Relaxed structures: amorphous La50Ta24Hf21Zr5 oxide

A learned potential made each cell by melting and quenching, and DFT then relaxed it at 0 K.

A cell of the glass, with its volume free (Hf7La18O65Ta8Zr2), relaxed in r2SCAN+rVV10:
100
Lattice="11.3422 0 0 0 11.3422 0 0 0 11.3422" pbc="T T T"
O 2.101 0.804 0.222
O 5.446 4.238 0.361
O 8.485 4.431 0.772
La 5.465 0.692 1.315
La 9.483 0.177 1.52
O 3.605 2.401 1.47
O 3.099 6.102 1.494
O 0.662 3.171 1.554
O 7.667 8.401 1.793
Ta 1.765 1.773 1.929
O 0.364 7.667 2.193
O 5.324 9.486 2.18
O 2.64 9.938 2.286
O 0.372 0.481 2.535
Ta 8.111 3.85 2.512
La 4.655 4.358 2.534
O 6.548 2.66 2.73
Ta 1.842 6.595 2.734
La 9.407 7.064 2.705
O 9.173 2.205 2.801
O 7.305 11.185 2.766
O 6.969 5.288 3.027
Ta 6.959 9.36 3.29
O 9.584 9.603 3.311
O 9.515 4.756 3.485
La 0.584 9.718 3.651
Ta 3.875 9.708 3.719
O 2.084 2.156 3.772
O 1.359 5.191 3.841
O 4.575 0.092 3.915
O 2.6 7.816 3.937
La 11.098 3.04 4.149
O 4.483 5.703 4.291
O 7.86 7.844 4.354
O 5.398 8.761 4.558
La 7.07 1.378 4.763
O 10.481 7.504 5.053
O 2.509 10.154 5.072
O 7.499 10.301 5.187
La 6.519 5.998 5.34
O 4.896 2.344 5.502
Hf 9.183 9.095 5.453
La 3.013 1.139 5.738
O 9.215 1.757 5.732
O 6.93 3.746 5.947
La 2.883 5.774 5.871
O 10.756 10.295 5.887
O 11.026 4.272 6.175
O 0.657 1.661 6.282
Hf 10.686 6.25 6.627
O 2.412 3.563 6.718
O 8.701 5.843 6.793
O 4.812 5.017 6.941
La 6.038 9.355 6.937
Hf 10.307 0.626 7.006
O 1.212 6.925 7.105
Ta 5.356 3.149 7.179
O 3.922 7.671 7.244
O 8.6 8.656 7.275
O 4.133 10.706 7.273
La 8.664 3.554 7.479
La 2.227 9.219 7.486
Ta 0.821 3.167 7.613
O 6.433 7.149 7.611
O 6.768 1.868 7.693
O 4.07 1.993 8.144
O 10.455 2.305 8.235
O 8.914 0.023 8.376
O 0.289 11.13 8.427
O 0.14 4.723 8.543
O 10.395 7.096 8.498
Zr 8.204 6.906 8.656
Zr 4.771 6.489 8.781
O 5.671 4.116 9.021
O 6.224 10.534 8.988
Hf 4.422 0.125 9.2
O 1.484 2.407 9.329
O 2.972 5.49 9.296
La 10.241 9.329 9.273
O 8.714 5.09 9.424
Hf 1.093 6.347 9.361
O 2.525 10.811 9.436
Hf 7.458 0.854 9.524
O 1.305 8.322 9.532
O 8.058 2.712 9.995
O 4.334 8.028 10.004
O 6.541 6.428 10.079
O 8.392 8.357 10.085
Ta 0.784 0.575 10.165
O 5.453 1.522 10.348
La 3.719 3.327 10.345
Hf 7.019 4.445 10.507
La 10.5 3.817 10.709
O 10.66 1.455 10.987
O 0.374 5.73 11.053
La 6.354 8.829 11.087
O 0.129 10.336 11.07
O 4.565 10.53 11.108
La 2.613 9.274 11.288
O 7.664 11.303 11.332

A cell of the glass, with its volume free (Hf8La17O66Ta9Zr), relaxed in r2SCAN+rVV10:
101
Lattice="11.4624 0 0 0 11.4624 0 0 0 11.4624" pbc="T T T"
La 6.091 0.889 0.111
La 2.346 7.185 0.213
Ta 8.668 2.98 0.268
O 2.472 1.089 0.441
O 8.486 5.008 0.351
O 6.8 7.718 0.393
O 8.756 1.03 0.535
O 1.77 3.908 0.523
O 1.83 9.495 0.649
O 6.846 3.002 0.765
La 8.812 9.408 0.811
Hf 5.523 4.702 0.942
Ta 3.235 10.825 0.89
O 4.279 3.148 0.997
O 4.245 6.214 1.096
O 4.416 9.022 1.096
Ta 0.041 3.63 1.2
O 10.874 10.334 1.829
O 4.633 0.269 1.852
O 11.119 5.31 1.868
O 9.585 3.125 1.979
Hf 2.732 2.49 2.11
O 0.715 7.66 2.101
O 0.644 2.163 2.261
O 6.465 5.322 2.514
La 5.705 7.69 2.579
O 8.274 7.659 2.644
Ta 0.835 9.447 2.662
O 2.247 10.809 2.768
La 9.958 0.897 2.872
La 8.819 5.38 2.925
O 8.326 10.457 3
O 2.372 4.219 3.206
O 7.618 1.417 3.649
O 3.558 2.035 3.844
O 5.694 9.968 3.819
La 0.766 5.993 3.904
O 2.181 8.305 4.142
O 10.591 3.953 4.316
O 11.277 9.691 4.318
Ta 7.031 11.173 4.333
La 9.098 8.592 4.492
La 3.679 11.219 4.588
O 10.163 6.626 4.681
O 4.762 7.173 4.661
Hf 3.205 3.739 5
O 10.439 1.262 5.131
O 7.616 5.275 5.131
La 6.956 2.999 5.212
O 5.058 4.406 5.184
O 5.783 0.645 5.58
O 2.47 5.678 5.63
O 1.387 2.91 5.736
Ta 3.133 7.772 5.683
O 8.125 10.454 5.687
Ta 10.737 3.055 5.907
Hf 5.943 6.168 5.939
O 3.846 9.453 6.189
O 7.369 7.633 6.325
O 1.881 0.018 6.393
O 3.741 2.268 6.532
La 10.98 10.834 6.491
O 9.005 3.388 6.57
O 11.245 4.757 6.915
La 9.207 5.898 6.851
O 1.828 7.95 7.079
O 4.328 6.913 7.209
Ta 1.892 1.784 7.283
O 6.687 2.37 7.406
O 11.427 1.573 7.611
Hf 5.098 1.201 7.727
O 6.004 5.109 7.732
O 9.981 8.326 7.726
La 7.474 9.551 7.855
La 1.548 5.737 7.984
O 5.473 10.788 8.181
O 9.216 11.064 8.151
La 2.924 9.878 8.352
O 1.812 3.337 8.455
O 3.102 0.944 8.621
O 0.541 10.127 8.637
Zr 6.949 3.677 8.897
O 8.345 5.259 8.98
Hf 4.876 6.366 9.037
O 6.486 7.699 9.342
Ta 10.859 8.721 9.368
O 5.373 2.279 9.56
La 10.196 0.788 9.688
O 3.25 5.392 9.682
O 8.339 2.52 9.849
O 0.717 7.425 9.771
O 3.908 8.071 9.847
La 3.108 2.935 10.251
O 6.038 5.113 10.408
O 9.382 7.732 10.425
Hf 7.886 6.454 10.529
O 10.304 10.092 10.604
O 4.246 10.759 10.698
Hf 5.507 8.981 10.837
O 7.028 10.302 10.883
O 10.649 3.068 11.058

A cell of the glass, with its volume free (Hf7La18O65Ta8Zr2), relaxed in r2SCAN+rVV10:
100
Lattice="11.3959 0 0 0 11.3959 0 0 0 11.3959" pbc="T T T"
O 8.911 6.524 0.003
Ta 9.493 0.492 0.128
O 0.009 10.979 0.115
O 2.893 7.309 0.411
Hf 7.256 7.876 0.447
O 7.859 1.425 0.547
Ta 5.318 11.231 0.578
Hf 1.156 6.373 0.763
O 0.027 7.906 1.017
O 3.708 10.411 1.001
O 6.496 9.886 1.16
O 5.219 1.53 1.322
O 10.306 2.355 1.289
O 11.2 4.942 1.266
O 8.826 8.739 1.386
O 4.56 5.912 1.767
O 7.861 3.799 1.915
O 9.525 0.103 2.106
O 7.115 6.7 2.084
Ta 8.694 2.238 2.445
La 9.543 6.41 2.358
O 2.017 5.881 2.534
La 4.011 8.519 2.653
La 0.063 9.924 2.65
O 3.082 3.27 2.804
La 0.602 3.324 2.93
La 7.893 10.113 3.104
Ta 3.639 5.008 3.282
O 1.923 8.785 3.267
O 7.371 1.224 3.471
O 0.836 0.795 3.661
O 5.439 4.271 3.736
La 4.909 1.849 3.788
Hf 6.427 6.114 3.79
O 5.419 10.554 3.771
O 10.287 8.183 3.872
O 9.625 2.742 4
O 11.026 5.181 3.988
O 4.496 6.672 4.257
O 6.683 8.255 4.279
O 8.15 5.815 4.709
La 1.019 6.98 4.672
O 2.551 5.048 4.911
O 8.616 10.293 5.434
Ta 0.72 0.933 5.525
O 3.461 2.124 5.465
O 0.843 2.925 5.542
Ta 5.626 9.588 5.465
O 3.902 9.013 5.582
O 0.158 10.377 5.736
La 7.923 1.349 5.864
La 10.105 4.27 5.885
La 8.786 7.841 5.871
O 5.893 2.387 6.198
O 10.385 1.264 6.317
Hf 2.681 3.659 6.367
O 10.813 6.515 6.472
O 5.853 11.093 6.593
O 2.104 0.478 6.73
O 4.552 4.634 6.8
O 6.465 8.429 6.833
O 8.103 3.549 6.891
O 1.971 7.316 6.888
Hf 9.936 10.723 7.15
La 4.456 6.994 7.241
La 1.865 9.648 7.337
Ta 6.253 3.834 7.418
O 1.43 4.674 7.817
O 8.325 0.22 7.874
La 4.271 0.939 7.93
O 9.394 8.954 7.896
O 6.742 5.697 7.964
O 3.118 2.83 8.233
Zr 0.564 6.478 8.216
O 4.087 9.133 8.343
O 11.387 10.905 8.55
La 6.991 9.934 8.685
O 5.832 2.857 8.937
O 10.014 6.049 8.978
O 0.925 8.22 9.274
O 3.678 6.211 9.434
Hf 8.063 5.935 9.538
O 2.526 11.294 9.489
Zr 2.513 4.095 9.652
O 7.668 8.01 9.832
Hf 0.764 0.668 9.971
O 10.228 1.544 10.114
O 8.25 4.033 10.084
O 5.395 11.297 10.118
O 1.281 2.647 10.344
O 1.051 5.491 10.296
La 10.162 8.596 10.367
La 3.141 9.153 10.35
O 8.737 10.511 10.549
La 10.468 3.885 10.715
O 6.346 5.791 10.895
O 3.964 4.251 11.096
Ta 4.491 6.19 11.199
La 6.411 3.306 11.321
O 5.212 8.058 11.303

A cell of the glass, with its volume free (Hf7La17O66Ta9Zr2), relaxed in r2SCAN+rVV10:
101
Lattice="11.4995 0 0 0 11.4995 0 0 0 11.4995" pbc="T T T"
O 4.728 8.98 0.051
O 8.741 2.445 0.242
O 1.102 5.553 0.188
O 7.757 9.206 0.151
O 10.379 7.612 0.275
O 10.329 10.458 0.257
Hf 8.023 4.453 0.541
Hf 6.449 7.765 0.529
O 11.429 2.661 0.574
O 3.642 2.94 0.853
O 4.98 6.195 1.151
Zr 1.79 2.028 1.26
O 1.336 0.099 1.403
O 8.008 6.429 1.384
Hf 11.282 4.599 1.451
O 8.358 0.197 1.704
O 5.284 0.385 1.723
O 6.977 3.552 1.986
Hf 9.832 7.661 2.139
O 9.416 3.944 2.173
Hf 8.602 2.007 2.437
O 1.322 3.814 2.414
O 5.961 8.323 2.384
La 5.041 2.52 2.71
O 10.658 5.999 2.692
La 10.887 11.033 2.663
O 0.165 8.56 2.789
La 6.666 10.517 2.922
O 8.984 9.356 2.981
Hf 4.806 6.726 3.088
O 10.316 1.604 3.205
O 2.74 1.683 3.255
O 3.291 7.92 3.612
O 4.056 4.867 3.802
La 8.313 5.189 3.8
O 7.266 1.222 3.885
Ta 1.483 8.244 4.099
O 1.934 10.435 4.148
O 6.334 6.367 4.274
O 9.373 7.296 4.42
O 1.155 6.411 4.538
La 2.038 4.026 4.568
O 4.829 0.841 4.694
Ta 2.893 0.453 4.787
O 6.746 3.493 4.778
Ta 9.055 9.164 4.991
O 10.112 10.717 5.105
O 7.31 9.65 5.322
Ta 6.474 1.771 5.634
O 9.595 4.488 5.654
O 2.002 1.735 5.793
O 0.676 8.627 5.765
La 5.632 5.165 6.077
La 10.815 6.532 6.219
O 3.294 10.905 6.513
O 8.153 1.876 6.621
O 5.199 2.754 6.665
O 3.68 6.341 6.709
O 9.449 8.575 6.77
O 6.156 0.123 6.99
O 1.789 4.296 6.985
O 10.738 2.393 7.253
Ta 9.197 3.479 7.256
La 10.124 0.105 7.377
O 6.878 6.811 7.351
O 7.283 4.25 7.63
O 4.582 8.981 7.795
La 7.23 9.028 7.789
La 1.674 9.214 7.77
Ta 4.631 11.064 7.888
Ta 2.635 5.648 7.996
O 1.034 6.732 7.967
O 9.644 5.283 8.142
O 0.787 11.355 8.052
La 1.665 2.14 8.252
O 4.007 1.127 8.721
Hf 7.736 5.895 8.85
La 5.734 2.975 9.039
O 3.585 4.366 9.132
O 8.779 10.405 9.055
O 8.85 2.907 9.171
O 0.263 3.733 9.502
O 8.837 7.43 9.468
O 11.44 8.914 9.527
O 5.663 10.382 9.471
O 3.176 7.045 9.572
O 3.018 10.012 9.649
Ta 4.43 8.524 9.735
O 10.619 1.027 9.873
La 11.194 6.314 9.939
O 6.07 7.466 9.891
Ta 10.375 2.813 10.387
O 6.889 4.826 10.407
Zr 9.598 9.062 10.493
O 6.112 1.499 10.593
O 2.108 1.451 10.74
La 0.813 10.964 10.666
La 8.033 0.304 10.922
La 4.293 0.202 11.198
O 9.902 4.745 11.215
La 3.316 5.086 11.473

A cell of the glass, with its volume free (Hf8La18O67Ta8Zr2), relaxed in r2SCAN+rVV10:
103
Lattice="11.5128 0 0 0 11.5128 0 0 0 11.5128" pbc="T T T"
Hf 0.003 9.703 0.146
Hf 2.376 3.875 0.174
O 1.151 8.027 0.346
Hf 5.13 5.803 0.506
O 4.082 7.523 0.55
O 6.356 3.932 0.696
O 10.132 4.17 0.869
O 9.356 6.89 1.135
O 8.301 1.858 1.157
O 1.046 2.476 1.22
O 1.273 5.296 1.187
Ta 6.404 1.937 1.333
O 6.591 6.786 1.546
La 2.697 0.742 1.619
O 1.248 10.488 1.596
O 3.822 4.78 1.724
O 10.486 9.282 1.949
La 8.726 11.029 2.031
La 2.374 7.161 2.093
O 6.436 0.214 2.206
O 4.549 2.066 2.215
La 8.298 4.496 2.316
Ta 9.666 7.673 2.845
La 0.35 3.996 2.912
O 7.952 8.843 3.064
O 6.669 2.803 3.218
O 11.115 6.43 3.154
O 10.664 0.224 3.288
Zr 4.725 3.815 3.327
O 9.787 3.103 3.646
O 5.926 5.348 3.649
Hf 6.499 7.273 3.642
Zr 0.472 10.187 3.604
O 4.497 7.834 3.729
O 2.639 3.614 3.812
O 8.501 6.41 3.781
O 2.056 0.128 3.888
O 1.936 8.709 3.923
O 2.176 6.188 4.307
O 10.417 8.72 4.424
La 6.121 0.825 4.516
O 8.344 0.242 4.561
Hf 9.994 1.516 4.729
Ta 3.173 7.8 5.173
O 0.701 4.433 5.383
O 4.381 3.505 5.494
Ta 2.641 4.68 5.451
La 11.301 6.641 5.518
O 6.866 7.855 5.549
O 0.294 1.715 5.595
La 8.475 9.503 5.72
O 0.499 10.508 5.743
Hf 1.88 0.469 5.837
O 4.112 0.559 5.862
O 3.942 6.175 5.981
O 4.196 8.927 6.342
O 6.291 10.651 6.306
O 1.639 7.749 6.444
O 9.358 2.376 6.491
O 6.522 1.993 6.846
Hf 4.459 2.427 7.224
O 10.006 8.052 7.199
Ta 4.607 10.628 7.179
O 2.416 1.977 7.294
O 2.241 4.597 7.354
O 10.397 5.414 7.424
O 9.186 11.305 7.386
La 0.048 3.244 7.505
O 2.558 10.693 7.486
La 5.755 7.191 7.584
Ta 8.167 1.439 7.661
O 7.508 5.536 7.686
La 0.601 9.163 7.842
Ta 9.01 6.517 8.169
O 4.631 0.7 8.526
O 4.842 3.837 8.476
O 7.833 8.116 8.659
O 3.89 7.118 8.84
O 5.139 9.723 8.846
O 7.183 0.259 8.96
Hf 2.586 5.625 9.018
O 8.634 2.51 9.132
O 0.09 1.736 9.295
O 1.269 7.095 9.284
La 2.215 0.816 9.442
La 8.933 10.248 9.466
La 6.754 3.989 9.659
O 9.104 5.941 9.935
O 1.141 10.219 10.014
O 1.206 4.372 10.087
Ta 5.684 11.234 10.165
O 6.245 6.135 10.349
La 3.129 8.687 10.357
O 10.214 8.586 10.488
O 3.683 5.063 10.662
O 5.941 1.445 11.037
O 6.987 10.116 11.027
O 4 10.903 11.033
O 3.054 2.092 11.126
La 11.23 6.19 11.121
La 7.731 7.683 11.204
La 10.434 2.195 11.279
O 10.063 11.239 11.435

A cell of the glass, with its volume free (Hf7La17O66Ta9Zr2), relaxed in r2SCAN+rVV10:
101
Lattice="11.3314 0 0 0 11.3314 0 0 0 11.3314" pbc="T T T"
O 7.616 2.522 0.019
O 5.991 7.869 0.048
La 9.833 10.432 0.039
Zr 9.003 6.55 0.098
O 4.8 2.346 0.685
O 9.919 4.925 0.801
O 9.528 8.319 0.856
O 0.81 3.211 1.018
O 0.783 10.08 1.095
La 3.848 6.903 1.224
Hf 6.265 9.53 1.245
O 5.974 0.261 1.443
O 4.262 9.452 1.391
O 9.981 1.004 1.56
O 1.574 7.508 1.688
O 2.85 4.876 2.137
O 8.248 6.596 2.09
O 8.093 10.118 2.188
La 0.961 1.053 2.295
La 0.502 5.247 2.252
O 3.33 0.7 2.392
Ta 4.908 1.576 2.491
O 5.669 5.753 2.469
Ta 0.676 8.857 2.701
Ta 8.799 8.31 2.775
La 7.767 4.421 3.012
O 10.641 7.333 2.969
O 6.564 8.401 3.046
O 10.318 9.84 3.019
Hf 9.084 0.293 3.329
O 7.761 1.907 3.344
O 4.541 3.18 3.409
O 3.809 7.617 3.447
O 1.66 10.36 3.53
O 1.405 3.075 3.58
La 3.993 9.977 3.878
Ta 5.566 6.759 4.042
O 5.484 0.646 4.146
Ta 2.966 4.198 4.062
O 10.787 0.913 4.274
O 9.8 4.57 4.289
O 1.573 5.54 4.587
O 8.986 8.344 4.636
O 1.004 8.308 4.665
O 7.171 6.204 4.879
O 4.313 5.455 4.96
O 6.865 3.583 5.082
O 8.003 11.247 5.053
Ta 6.959 1.641 5.239
La 11.293 2.988 5.42
La 10.671 6.792 5.368
O 5.161 8.179 5.45
O 2.798 3.264 5.755
La 2.893 7.288 5.802
La 0.65 10.414 5.893
O 2.932 10.094 5.979
La 7.278 8.844 6.064
O 8.55 2.147 6.384
O 5.581 1.841 6.559
La 8.226 4.76 6.635
O 10.722 4.742 6.994
O 10.939 8.632 7.043
O 8.856 7.009 7.11
O 11.123 1.246 7.237
O 6.035 10.512 7.212
La 4.458 3.769 7.263
La 4.027 0.208 7.523
O 3.978 6.135 7.654
O 1.443 6.544 7.895
O 8.545 9.681 8.133
Hf 9.13 1.399 8.172
O 6.63 5.262 8.444
O 2.783 2.366 8.511
O 5.906 8.197 8.535
Ta 9.767 8.205 8.488
O 1.936 10.951 8.558
Hf 0.21 5.152 8.758
Hf 1.046 1.347 8.941
O 8.804 3.276 8.873
Hf 6.705 10.067 9.016
O 7.483 0.745 9.071
Ta 2.961 6.564 9.181
O 5.525 2.747 9.501
O 0.355 3.308 9.476
O 10.244 6.363 9.584
O 10.363 0.89 9.733
Ta 6.277 6.834 9.753
O 8.105 7.636 9.786
O 10.783 9.059 9.776
O 4.948 11.057 9.797
Hf 7.124 3.802 9.859
O 3.032 8.207 9.981
O 1.881 5.364 10.191
O 4.541 5.886 10.241
O 1.708 1.117 10.914
Zr 6.163 1.125 10.866
La 2.646 10.279 10.942
O 7.277 5.452 10.999
O 7.282 10.399 10.982
La 2.75 3.256 11.072
La 10.143 2.771 11.285
